Relaxed structures from a DFT study of a Si vacancy near the interface of SiO2 on Si(001) (model 3)

They can include metastable forms and reference structures, such as a clean host or a free molecule. Learned potentials proposed many of the starting structures, and made any amorphous part.

A periodic cell (H6O69Si132, charge -2), relaxed in r2SCAN:
207
Lattice="10.8886 0 0 0 10.8886 0 0.5359 0.1607 30.0152" pbc="T T T"
O 8.188 2.732 0.143
O 2.783 8.14 0.177
Si 3.874 9.306 0.628
Si 7.192 1.541 0.73
H 1.382 2.588 0.677
Si 4.275 4.066 0.686
Si 1.648 7.038 0.697
Si 7.499 7.406 0.75
Si 9.178 9.15 0.76
Si 9.365 3.538 1.025
Si 0.975 1.251 1.156
Si 8.364 5.518 1.947
Si 5.613 8.267 1.919
Si 2.803 0.037 2.018
Si 5.648 2.758 2.044
Si 2.77 5.366 1.967
Si 0.107 8.224 2.003
Si 8.42 0.075 2.054
Si 10.066 1.748 2.754
Si 1.339 3.937 3.24
Si 4.264 6.783 3.234
Si 4.227 1.393 3.349
Si 6.938 9.65 3.346
Si 6.996 4.191 3.351
Si 9.735 6.789 3.385
Si 1.49 9.555 3.401
Si 8.518 2.771 4.488
Si 0.127 0.173 4.569
Si 2.916 8.158 4.634
Si 5.614 0.082 4.732
Si 2.849 2.801 4.653
Si 0.244 5.432 4.697
Si 5.599 5.501 4.693
Si 8.329 8.225 4.655
Si 7.09 1.464 5.95
Si 1.527 1.388 6.014
Si 4.25 4.116 6.027
Si 9.716 4.108 6.02
Si 1.565 6.834 6.037
Si 6.98 6.866 6.038
Si 4.242 9.555 6.025
Si 9.718 9.634 5.965
Si 5.68 2.78 7.339
Si 0.178 8.238 7.331
Si 2.884 0.042 7.376
Si 8.352 0.059 7.367
Si 0.176 2.744 7.391
Si 2.91 5.479 7.411
Si 8.354 5.477 7.37
Si 5.608 8.215 7.401
Si 4.286 1.414 8.687
Si 9.728 6.85 8.705
Si 1.523 9.567 8.74
Si 6.975 9.597 8.739
Si 9.701 1.397 8.772
Si 1.543 4.101 8.75
Si 7 4.13 8.753
Si 4.264 6.848 8.782
Si 5.598 0.08 10.092
Si 2.937 2.751 10.092
Si 8.336 2.764 10.14
Si 0.179 5.469 10.086
Si 5.643 5.48 10.126
Si 2.878 8.218 10.123
Si 8.341 8.191 10.054
Si 11.064 10.913 10.125
Si 9.669 9.528 11.442
Si 1.573 1.387 11.457
Si 6.922 1.426 11.499
Si 4.287 4.112 11.486
Si 9.723 4.128 11.487
Si 1.538 6.803 11.468
Si 7.012 6.85 11.474
Si 4.236 9.623 11.464
Si 11.108 2.744 12.803
Si 2.948 5.476 12.843
Si 10.995 8.117 12.787
Si 5.62 8.251 12.763
Si 8.258 10.867 12.77
Si 5.599 2.797 12.943
Si 8.362 5.483 12.871
Si 2.892 10.953 12.9
Si 9.646 1.344 14.019
Si 1.467 9.466 14.086
Si 1.603 4.082 14.187
Si 4.319 6.921 14.162
Si 6.922 9.547 14.219
Si 4.237 1.434 14.348
Si 7.006 4.187 14.298
Si 9.695 6.82 14.292
Si 10.912 10.773 15.346
Si 8.411 2.697 15.486
Si 11.135 5.414 15.548
Si 2.841 8.196 15.483
Si 5.796 5.779 15.618
Si 8.282 8.205 15.62
Si 5.613 10.92 15.648
Si 3.073 2.995 15.728
O 1.085 0.886 16.104
Si 10.135 3.675 16.743
Si 4.246 4.653 16.832
Si 7.3 1.174 16.889
Si 1.815 6.582 16.857
Si 4.033 9.639 16.863
Si 9.426 9.774 16.864
Si 0.84 2.034 17.216
O 2.357 2.63 17.226
Si 6.937 7.139 17.251
O 3.045 5.636 17.403
O 8.381 10.932 17.414
H 3.13 10.569 17.6
O 5.043 4.038 18.12
H 9.726 4.061 18.108
O 6.784 2.02 18.196
O 1.085 7.21 18.18
O 10.016 9.014 18.204
Si 5.391 8.533 18.37
O 11.206 1.26 18.545
Si 6.328 3.42 18.866
O 7.575 4.467 18.933
Si 10.635 7.697 18.929
O 9.567 6.465 18.977
Si 7.992 6.037 19.157
O 5.994 9.822 19.227
O 4.797 7.519 19.54
Si 10.905 1.267 20.125
O 5.836 3.118 20.363
O 11.07 8.152 20.422
O 9.313 1.201 20.485
O 4.636 0.795 20.712
O 0.641 2.632 20.689
Si 5.637 10.416 20.695
O 0.682 10.803 20.741
O 7.734 6.303 20.764
O 3.236 2.979 20.965
Si 4.582 7.675 21.145
Si 4.693 2.344 21.193
O 7.015 10.927 21.344
O 1.578 4.981 21.426
Si 10.919 9.454 21.369
O 3.062 7.252 21.497
O 4.912 9.221 21.528
Si 8.578 0.261 21.598
Si 1.777 3.361 21.568
O 9.327 9.713 21.581
O 5.544 6.721 22.018
Si 7.019 6.094 22.216
Si 2.331 6.083 22.346
O 5.157 2.502 22.737
O 6.921 4.53 22.651
O 0.746 9.192 22.781
O 8.734 0.94 23.046
O 1.552 2.806 23.063
O 3.443 5.228 23.153
O 1.342 6.737 23.433
O 7.747 6.875 23.438
Si 6.14 3.463 23.602
H 1.938 3.236 23.834
Si 0.655 8.099 23.969
O 10.017 7.759 24.286
O 7.153 2.511 24.417
Si 8.039 1.157 24.487
O 5.268 4.287 24.687
Si 3.86 5.073 24.705
Si 8.604 7.198 24.784
O 7.123 10.745 24.853
O 1.361 8.679 25.276
O 2.661 4.199 25.364
O 3.999 6.533 25.356
O 9.239 1.371 25.535
O 8.815 5.853 25.665
O 7.939 8.366 25.693
O 5.412 8.757 25.693
H 2.916 10.589 25.81
Si 6.83 9.532 25.908
O 0.655 2.666 26.081
Si 4.505 7.626 26.444
Si 2.176 9.483 26.428
Si 10.082 2.196 26.64
Si 1.909 3.522 26.642
O 9.264 3.551 26.979
Si 8.901 5.125 27.125
O 3.224 8.398 27.056
O 2.962 2.539 27.36
O 5.087 4.126 27.449
O 6.831 10.208 27.375
O 1.162 10.07 27.527
O 1.452 4.68 27.65
O 5.333 6.8 27.562
O 5.237 1.434 27.762
O 7.452 5.254 27.799
O 10.317 1.184 27.87
O 10.039 5.847 28.031
Si 4.395 2.779 28.074
Si 5.887 5.379 28.135
Si 6.04 0.213 28.485
Si 11.113 10.85 28.603
Si 11.391 5.332 28.799
O 10.071 9.77 29.208
O 5 10.13 29.248
H 7.732 7.314 29.331
O 1.344 6.561 29.424
O 7.111 0.897 29.455
O 4.2 3.083 29.647
O 5.648 5.289 29.727
O 1.115 0.565 29.786
O 10.989 4.201 29.874

A periodic cell (H6O69Si132), relaxed in r2SCAN:
207
Lattice="10.8886 0 0 0 10.8886 0 0.5359 0.1607 30.0152" pbc="T T T"
O 2.833 8.266 0.094
O 8.674 2.669 0.579
Si 4.297 4.088 0.634
Si 1.703 7.141 0.553
Si 3.929 9.388 0.626
H 1.042 2.516 0.675
Si 7.453 7.345 0.718
Si 9.141 9.058 0.681
Si 7.392 1.6 0.79
Si 9.702 3.856 1.135
Si 0.792 1.168 1.224
Si 2.762 5.426 1.838
Si 0.105 8.207 1.928
Si 5.567 8.198 1.922
Si 2.752 0.053 2.023
Si 5.691 2.774 1.975
Si 8.332 5.56 2.039
Si 8.301 10.762 2.058
Si 9.938 1.192 3.082
Si 1.192 4.104 3.059
Si 4.236 6.722 3.224
Si 4.204 1.428 3.278
Si 7.003 4.13 3.356
Si 9.709 6.867 3.398
Si 1.503 9.483 3.373
Si 6.815 9.56 3.383
Si 8.505 2.684 4.492
Si 2.71 2.803 4.503
Si 2.911 8.1 4.633
Si 5.524 0.078 4.708
Si 5.576 5.44 4.681
Si 0.18 5.467 4.683
Si 8.255 8.21 4.687
Si 0.171 10.842 4.723
Si 7.034 1.409 5.935
Si 1.51 1.389 5.995
Si 4.147 4.085 5.957
Si 9.705 4.066 5.991
Si 1.542 6.808 6.039
Si 6.93 6.814 6.043
Si 4.2 9.53 6.019
Si 9.635 9.538 6.056
Si 5.602 2.751 7.287
Si 8.311 5.418 7.349
Si 8.298 0.039 7.393
Si 0.152 2.722 7.387
Si 2.877 5.448 7.405
Si 0.146 8.169 7.369
Si 5.573 8.191 7.395
Si 2.849 10.905 7.367
Si 4.253 1.382 8.678
Si 6.935 4.094 8.724
Si 9.683 6.782 8.711
Si 1.483 9.546 8.739
Si 6.93 9.562 8.75
Si 9.665 1.382 8.771
Si 1.517 4.075 8.75
Si 4.227 6.826 8.773
Si 8.307 8.153 10.05
Si 2.91 2.726 10.088
Si 8.287 2.746 10.125
Si 11.039 5.432 10.094
Si 5.608 5.459 10.113
Si 2.845 8.199 10.118
Si 5.56 10.941 10.092
Si 11.026 10.892 10.121
Si 9.635 9.5 11.433
Si 1.543 1.364 11.451
Si 6.887 1.406 11.492
Si 4.257 4.094 11.479
Si 9.679 4.102 11.484
Si 1.507 6.784 11.464
Si 6.976 6.824 11.472
Si 4.2 9.6 11.467
Si 11.075 2.722 12.795
Si 2.92 5.461 12.836
Si 10.968 8.1 12.784
Si 5.592 8.233 12.762
Si 8.225 10.847 12.756
Si 5.573 2.783 12.937
Si 8.332 5.467 12.87
Si 2.862 10.935 12.899
Si 9.616 1.321 14.01
Si 1.441 9.449 14.084
Si 1.573 4.069 14.176
Si 4.294 6.902 14.158
Si 6.896 9.535 14.213
Si 4.211 1.421 14.34
Si 6.978 4.174 14.297
Si 9.669 6.806 14.289
Si 10.891 10.763 15.346
Si 8.39 2.684 15.476
Si 11.112 5.402 15.544
Si 2.824 8.184 15.478
Si 5.777 5.774 15.618
Si 8.264 8.202 15.612
Si 5.59 10.913 15.641
Si 3.054 2.989 15.717
O 1.062 0.893 16.077
Si 10.112 3.662 16.737
Si 4.228 4.643 16.831
Si 7.278 1.17 16.888
Si 1.796 6.575 16.854
Si 4.009 9.637 16.856
Si 9.409 9.77 16.868
Si 0.824 2.026 17.211
O 2.34 2.625 17.208
Si 6.918 7.146 17.242
O 3.022 5.624 17.391
O 8.358 10.926 17.402
H 3.094 10.574 17.568
O 5.026 4.028 18.113
H 9.691 4.053 18.094
O 6.772 2.026 18.187
O 1.075 7.217 18.167
O 10.001 9.014 18.202
Si 5.378 8.55 18.369
O 11.207 1.248 18.539
Si 6.32 3.426 18.862
O 7.56 4.481 18.91
Si 10.627 7.699 18.929
O 9.563 6.464 18.953
Si 7.988 6.046 19.141
O 5.979 9.843 19.215
O 4.787 7.531 19.529
Si 10.921 1.263 20.126
O 5.847 3.135 20.364
O 11.066 8.152 20.421
O 9.33 1.2 20.487
O 4.653 0.813 20.733
O 0.664 2.631 20.679
O 7.732 6.334 20.74
Si 5.645 10.428 20.697
O 0.699 10.799 20.74
O 3.255 2.998 20.986
Si 4.578 7.688 21.136
Si 4.712 2.362 21.208
O 7.033 10.92 21.339
O 1.584 4.99 21.438
Si 10.934 9.454 21.373
O 3.057 7.27 21.49
O 4.919 9.23 21.524
Si 8.593 0.263 21.6
Si 1.787 3.368 21.568
O 9.347 9.718 21.602
O 5.541 6.726 22
Si 7.025 6.124 22.194
Si 2.344 6.096 22.344
O 6.965 4.561 22.637
O 5.196 2.531 22.748
O 0.768 9.186 22.785
O 8.748 0.953 23.047
O 1.552 2.817 23.066
O 3.48 5.255 23.137
O 7.737 6.931 23.413
O 1.381 6.742 23.464
Si 6.188 3.499 23.593
H 1.988 3.239 23.813
Si 0.671 8.1 23.975
O 10.033 7.748 24.285
O 7.2 2.557 24.427
Si 8.076 1.198 24.487
O 5.328 4.34 24.681
Si 3.918 5.119 24.678
Si 8.602 7.222 24.754
O 7.165 10.796 24.899
O 2.733 4.225 25.347
O 4.061 6.579 25.343
O 1.341 8.689 25.307
O 9.286 1.413 25.535
O 8.773 5.849 25.616
O 7.966 8.385 25.7
O 5.452 8.839 25.769
Si 6.892 9.579 25.944
H 2.874 10.62 25.858
O 0.712 2.69 26.096
Si 4.543 7.667 26.443
Si 2.168 9.481 26.451
Si 10.134 2.222 26.636
Si 1.984 3.542 26.607
O 9.331 3.582 27.018
Si 8.936 5.156 27.073
O 3.246 8.412 27.062
O 3.032 2.547 27.331
O 5.143 4.156 27.447
O 6.956 10.258 27.426
O 1.549 4.718 27.616
O 5.38 6.833 27.561
O 1.175 10.033 27.607
O 5.358 1.494 27.808
O 7.519 5.273 27.83
O 10.363 1.204 27.878
O 10.107 5.934 27.909
Si 4.452 2.808 28.054
Si 5.941 5.414 28.112
Si 6.246 0.334 28.521
Si 11.046 10.804 28.598
Si 0.595 5.495 28.656
O 9.944 9.735 29.137
O 1.427 6.755 29.234
H 7.68 7.22 29.315
O 7.381 1.113 29.389
O 5.247 10.297 29.409
O 4.187 3.111 29.628
O 5.686 5.314 29.712
O 0.922 0.415 29.932
O 11.105 4.477 29.857

A periodic cell (H6O69Si132, charge +2), relaxed in r2SCAN:
207
Lattice="10.8886 0 0 0 10.8886 0 0.5359 0.1607 30.0152" pbc="T T T"
O 2.787 8.2 0.121
O 8.344 2.647 0.261
Si 4.317 4.056 0.604
Si 1.651 7.097 0.58
Si 3.864 9.361 0.576
Si 7.213 1.49 0.749
Si 9.19 3.933 0.679
Si 7.462 7.423 0.677
Si 9.195 9.117 0.693
H 1.225 2.725 0.999
Si 0.856 1.31 1.278
Si 2.856 5.447 1.829
Si 5.586 8.263 1.89
Si 2.739 0.027 2.024
Si 5.639 2.726 1.994
Si 8.242 5.581 2.028
Si 0.113 8.202 1.954
Si 8.352 10.827 2.057
Si 9.972 1.285 3.091
Si 4.301 6.773 3.232
Si 4.236 1.342 3.305
Si 6.98 4.089 3.353
Si 9.747 6.802 3.362
Si 1.508 9.474 3.393
Si 6.888 9.564 3.375
Si 1.686 4.271 3.457
Si 8.509 2.705 4.52
Si 2.938 8.105 4.647
Si 5.584 0.031 4.73
Si 2.884 2.697 4.677
Si 0.171 5.446 4.743
Si 5.607 5.446 4.687
Si 8.299 8.167 4.67
Si 0.18 10.862 4.717
Si 7.066 1.389 5.959
Si 9.719 4.036 6.045
Si 4.238 9.514 6.046
Si 9.666 9.524 6.045
Si 1.522 1.349 6.063
Si 4.253 4.1 6.05
Si 1.592 6.806 6.071
Si 6.97 6.804 6.054
Si 0.177 2.701 7.434
Si 5.673 2.725 7.35
Si 2.9 5.427 7.444
Si 8.341 5.416 7.381
Si 0.171 8.168 7.384
Si 5.603 8.168 7.413
Si 2.886 10.876 7.406
Si 8.329 10.898 7.404
Si 4.279 1.373 8.71
Si 9.714 6.78 8.734
Si 9.686 1.352 8.797
Si 1.539 4.059 8.787
Si 6.982 4.089 8.768
Si 4.26 6.815 8.801
Si 1.521 9.525 8.77
Si 6.955 9.546 8.767
Si 2.936 2.714 10.119
Si 5.634 5.442 10.14
Si 11.063 5.424 10.119
Si 8.33 8.145 10.072
Si 2.873 8.178 10.146
Si 5.588 10.924 10.114
Si 11.055 10.871 10.146
Si 8.322 2.722 10.158
Si 1.569 1.35 11.476
Si 6.908 1.396 11.514
Si 4.281 4.084 11.504
Si 9.701 4.096 11.508
Si 1.53 6.772 11.488
Si 6.999 6.813 11.494
Si 9.658 9.489 11.455
Si 4.224 9.588 11.488
Si 11.096 2.707 12.815
Si 10.987 8.087 12.801
Si 5.614 8.222 12.778
Si 8.248 10.838 12.773
Si 2.943 5.452 12.853
Si 8.351 5.455 12.892
Si 2.885 10.921 12.919
Si 5.597 2.773 12.956
Si 9.625 1.319 14.029
Si 1.456 9.438 14.097
Si 1.593 4.072 14.192
Si 4.308 6.896 14.176
Si 6.914 9.528 14.229
Si 6.997 4.164 14.319
Si 9.687 6.798 14.307
Si 4.236 1.413 14.352
Si 10.908 10.758 15.356
Si 8.409 2.68 15.501
Si 2.837 8.178 15.49
Si 11.126 5.395 15.561
Si 5.798 5.775 15.621
Si 8.276 8.191 15.619
Si 3.07 2.977 15.723
Si 5.607 10.904 15.654
O 1.08 0.893 16.072
Si 10.136 3.654 16.759
Si 4.241 4.643 16.848
Si 7.289 1.163 16.908
Si 1.807 6.575 16.877
Si 4.012 9.64 16.859
Si 9.424 9.762 16.889
Si 0.847 2.014 17.224
O 2.366 2.615 17.211
Si 6.926 7.147 17.256
O 3.035 5.618 17.395
O 8.371 10.916 17.406
H 3.095 10.585 17.555
O 5.047 4.019 18.107
H 9.718 4.053 18.114
O 6.782 2.016 18.201
O 1.09 7.214 18.186
O 10.021 9.008 18.21
Si 5.374 8.56 18.377
O 0.334 1.226 18.536
Si 6.339 3.422 18.871
O 7.581 4.474 18.889
O 9.576 6.465 18.956
Si 10.644 7.698 18.955
Si 8.004 6.038 19.134
O 5.962 9.866 19.203
O 4.778 7.539 19.523
Si 10.926 1.272 20.126
O 5.856 3.151 20.37
O 11.076 8.164 20.441
O 9.331 1.207 20.468
O 0.66 2.658 20.643
O 4.642 0.841 20.725
O 7.712 6.338 20.714
Si 5.629 10.452 20.689
O 0.704 10.816 20.756
O 3.25 3.048 20.952
Si 4.56 7.708 21.132
Si 4.695 2.392 21.198
O 7.027 10.931 21.317
Si 10.937 9.473 21.39
Si 1.777 3.392 21.546
O 1.552 5.017 21.462
O 3.04 7.288 21.481
O 4.901 9.251 21.509
Si 8.586 0.273 21.579
O 9.345 9.73 21.599
O 5.527 6.747 21.991
Si 7.01 6.141 22.169
Si 2.332 6.123 22.351
O 6.955 4.585 22.633
O 5.16 2.569 22.744
O 0.761 9.216 22.81
O 8.727 0.97 23.025
O 1.555 2.802 23.032
O 3.478 5.272 23.122
O 7.748 6.972 23.353
O 1.421 6.79 23.508
Si 6.169 3.523 23.581
H 2.015 3.2 23.776
Si 0.678 8.138 24.004
O 10.047 7.747 24.303
O 7.169 2.567 24.413
Si 8.034 1.203 24.451
O 5.327 4.371 24.683
Si 3.901 5.117 24.659
Si 8.592 7.242 24.702
O 7.116 10.799 24.859
O 2.731 4.187 25.309
O 3.986 6.556 25.376
O 1.298 8.759 25.358
O 9.234 1.411 25.517
O 8.714 5.851 25.553
O 7.944 8.391 25.656
O 5.415 8.795 25.696
H 2.923 10.644 25.827
Si 6.843 9.558 25.868
O 0.68 2.689 26.049
Si 4.507 7.661 26.429
Si 2.192 9.543 26.458
Si 10.097 2.237 26.581
Si 1.956 3.531 26.555
O 9.316 3.608 26.98
Si 8.898 5.174 26.998
O 3.241 8.443 27.074
O 2.978 2.553 27.339
O 5.121 4.147 27.44
O 6.864 10.204 27.371
O 1.522 4.726 27.559
O 5.351 6.833 27.562
O 1.285 10.175 27.663
O 10.321 1.243 27.846
O 5.303 1.48 27.768
O 7.507 5.284 27.814
O 10.072 5.974 27.836
Si 4.414 2.801 28.025
Si 5.924 5.411 28.082
Si 6.102 0.242 28.441
Si 0.544 5.488 28.564
Si 11.11 10.941 28.604
O 10.088 9.814 29.192
O 1.37 6.668 29.293
H 7.721 7.236 29.282
O 5.048 10.214 29.272
O 7.2 0.896 29.439
O 4.179 3.093 29.616
O 10.938 4.402 29.713
O 5.708 5.285 29.699
O 0.911 0.745 29.91

A periodic cell (H6O69Si132, charge -4), relaxed in r2SCAN:
207
Lattice="10.8886 0 0 0 10.8886 0 0.5359 0.1607 30.0152" pbc="T T T"
O 8.188 2.725 0.161
O 2.782 8.135 0.187
H 1.383 2.572 0.69
Si 4.278 4.063 0.715
Si 1.649 7.034 0.726
Si 3.875 9.299 0.658
Si 7.193 1.538 0.761
Si 7.501 7.402 0.783
Si 9.178 9.146 0.79
Si 9.369 3.527 1.055
Si 0.967 1.24 1.174
Si 5.612 8.263 1.947
Si 2.802 0.033 2.037
Si 2.771 5.361 1.996
Si 8.369 5.511 1.972
Si 0.107 8.22 2.031
Si 8.418 0.068 2.084
Si 5.648 2.755 2.073
Si 10.072 1.732 2.793
Si 1.338 3.929 3.268
Si 4.263 6.781 3.267
Si 4.225 1.387 3.379
Si 6.996 4.191 3.384
Si 9.733 6.785 3.417
Si 1.493 9.551 3.43
Si 6.935 9.645 3.378
Si 8.513 2.765 4.522
Si 0.128 0.171 4.592
Si 2.849 2.797 4.686
Si 0.243 5.426 4.727
Si 5.598 5.501 4.725
Si 2.915 8.154 4.669
Si 8.325 8.219 4.688
Si 5.61 0.078 4.764
Si 1.522 1.386 6.048
Si 7.083 1.462 5.985
Si 9.711 9.635 5.996
Si 4.248 4.117 6.062
Si 9.713 4.103 6.053
Si 1.563 6.828 6.071
Si 6.977 6.864 6.079
Si 4.239 9.55 6.063
Si 8.347 0.057 7.401
Si 0.172 2.742 7.424
Si 5.677 2.779 7.369
Si 2.908 5.476 7.447
Si 8.355 5.473 7.402
Si 0.173 8.235 7.358
Si 5.604 8.215 7.44
Si 2.88 10.925 7.406
Si 4.283 1.413 8.715
Si 9.723 6.85 8.74
Si 9.694 1.397 8.807
Si 1.538 4.1 8.786
Si 6.999 4.126 8.785
Si 4.258 6.847 8.82
Si 1.517 9.561 8.77
Si 6.97 9.598 8.781
Si 5.59 0.086 10.113
Si 2.935 2.75 10.107
Si 5.644 5.479 10.142
Si 11.067 5.469 10.107
Si 2.87 8.218 10.143
Si 8.339 8.191 10.076
Si 11.055 10.904 10.139
Si 8.331 2.763 10.162
Si 1.571 1.381 11.459
Si 6.911 1.435 11.524
Si 4.289 4.109 11.495
Si 9.719 4.128 11.503
Si 1.541 6.798 11.493
Si 7.011 6.849 11.496
Si 9.665 9.523 11.466
Si 4.221 9.632 11.476
Si 5.61 8.257 12.742
Si 11.108 2.741 12.776
Si 2.954 5.469 12.827
Si 10.991 8.117 12.779
Si 8.255 10.867 12.754
Si 5.589 2.803 12.94
Si 8.358 5.481 12.862
Si 2.885 10.951 12.889
Si 9.654 1.335 13.998
Si 4.309 6.933 14.144
Si 1.46 9.466 14.074
Si 1.618 4.064 14.158
Si 6.907 9.553 14.199
Si 4.215 1.446 14.333
Si 7.009 4.182 14.29
Si 9.693 6.816 14.279
Si 10.895 10.76 15.304
Si 8.417 2.688 15.432
Si 2.837 8.2 15.444
Si 11.145 5.407 15.491
Si 5.795 5.787 15.568
Si 8.267 8.198 15.573
Si 5.604 10.93 15.606
Si 3.069 3 15.696
O 1.062 0.859 16.103
Si 10.125 3.684 16.686
Si 7.298 1.176 16.836
Si 4.245 4.665 16.785
Si 1.814 6.579 16.803
Si 4.037 9.635 16.825
Si 9.404 9.768 16.811
Si 0.823 2.044 17.17
O 2.345 2.628 17.197
Si 6.932 7.129 17.212
O 3.046 5.645 17.378
O 8.366 10.927 17.387
H 3.144 10.552 17.595
O 5.04 4.055 18.092
H 9.717 4.076 18.052
O 1.075 7.2 18.138
O 6.785 2.025 18.16
O 9.999 9.016 18.171
Si 5.394 8.521 18.328
O 11.199 1.305 18.538
Si 6.323 3.422 18.82
O 7.57 4.463 18.946
Si 10.627 7.697 18.874
O 9.561 6.466 18.975
Si 7.981 6.043 19.12
O 5.994 9.805 19.218
O 4.794 7.519 19.527
Si 10.888 1.279 20.102
O 5.821 3.109 20.325
O 11.074 8.155 20.377
O 9.297 1.206 20.481
O 4.622 0.785 20.7
O 0.615 2.628 20.725
O 7.73 6.312 20.747
Si 5.628 10.407 20.669
O 0.662 10.81 20.721
O 3.222 2.97 20.96
Si 4.584 7.675 21.122
Si 4.687 2.339 21.158
Si 10.904 9.448 21.32
O 6.997 10.929 21.341
O 1.574 4.975 21.441
O 3.066 7.246 21.495
O 4.904 9.221 21.522
O 9.31 9.7 21.542
Si 8.565 0.25 21.575
Si 1.77 3.353 21.572
O 5.542 6.728 22.017
Si 7.021 6.101 22.191
Si 2.333 6.084 22.343
O 6.919 4.536 22.638
O 5.155 2.504 22.707
O 0.72 9.185 22.746
O 8.735 0.899 23.041
O 1.565 2.807 23.077
O 3.439 5.228 23.16
O 1.345 6.745 23.433
O 7.753 6.869 23.427
Si 6.138 3.458 23.573
H 1.963 3.244 23.837
Si 0.65 8.111 23.947
O 10.02 7.763 24.298
O 7.155 2.503 24.383
Si 8.04 1.15 24.474
O 5.268 4.268 24.675
Si 3.866 5.066 24.706
Si 8.601 7.196 24.777
O 7.12 10.749 24.87
O 1.368 8.716 25.239
O 2.668 4.199 25.378
O 4.019 6.524 25.358
O 9.243 1.385 25.517
O 8.813 5.855 25.665
O 7.929 8.363 25.686
O 5.406 8.76 25.716
H 2.928 10.593 25.845
Si 6.827 9.534 25.924
O 0.66 2.668 26.095
Si 2.167 9.483 26.429
Si 4.501 7.619 26.456
Si 10.08 2.194 26.642
Si 1.915 3.523 26.658
O 9.261 3.551 26.974
O 3.202 8.377 27.045
Si 8.904 5.127 27.128
O 2.972 2.538 27.365
O 6.833 10.208 27.389
O 5.096 4.12 27.457
O 1.14 10.056 27.52
O 5.326 6.794 27.575
O 1.459 4.681 27.663
O 5.239 1.428 27.779
O 7.452 5.259 27.795
O 10.304 1.167 27.858
O 10.049 5.846 28.024
Si 4.401 2.776 28.093
Si 5.89 5.375 28.152
Si 6.041 0.206 28.512
Si 11.107 10.844 28.614
Si 11.392 5.329 28.818
O 10.069 9.769 29.227
O 5 10.118 29.261
O 1.344 6.556 29.441
H 7.737 7.312 29.36
O 7.112 0.895 29.474
O 4.201 3.089 29.657
O 5.654 5.28 29.738
O 1.128 0.576 29.768
O 10.976 4.191 29.873
